Relaxed surfaces of Ti2O (P-3m1)

Miller indices refer to the conventional cell with roughly a = 3.0 Å, c = 4.8 Å. A slab's termination, or an adsorbate's site, needn't be the most stable one. Unless it was free, the lattice is the bulk crystal's, which may come from another functional.

A (01-11) slab (4 O and 8 Ti atoms), relaxed in RPBE:
12
Lattice="2.998 0 0 -1.499 5.5081 0 0 0 21.8681" pbc="T T F"
O 1.499 5.412 7.321
Ti 0 3.955 7.451
Ti 1.499 1.372 7.739
Ti 1.499 5.196 9.611
O 1.499 1.225 9.812
Ti 0 2.789 9.955
Ti 1.499 0.882 11.913
O 0 2.447 12.056
Ti 1.499 3.983 12.258
Ti 0 2.299 14.129
Ti 0 5.224 14.418
O 1.499 3.768 14.547

A (01-11) slab with N added as an adsorbate (1 N, 8 O and 16 Ti atoms), relaxed in RPBE with the first 12 atoms held:
25
Lattice="1.499 5.5081 0 -5.996 0 0 0 0 21.8681" pbc="T T F"
O -4.497 5.412 6.071
O -1.499 5.412 6.071
Ti -2.998 3.955 6.201
Ti 0 3.955 6.201
Ti -4.497 1.372 6.489
Ti -1.499 1.372 6.489
Ti -4.497 5.196 8.361
Ti -1.499 5.196 8.361
O -4.497 1.225 8.562
O -1.499 1.225 8.562
Ti -2.998 2.789 8.705
Ti 0 2.789 8.705
Ti -4.51 0.877 10.672
Ti -1.487 0.875 10.666
O -3.001 2.438 10.787
O 0 2.47 10.825
Ti -4.495 4.015 10.997
Ti -1.51 3.997 11.008
Ti -2.992 2.235 12.798
Ti -0.015 2.139 12.97
O -4.509 3.62 13.133
O -1.486 3.71 13.264
Ti -3.018 5.223 13.269
Ti 0.044 5.201 13.283
N 0.003 0.695 14.144
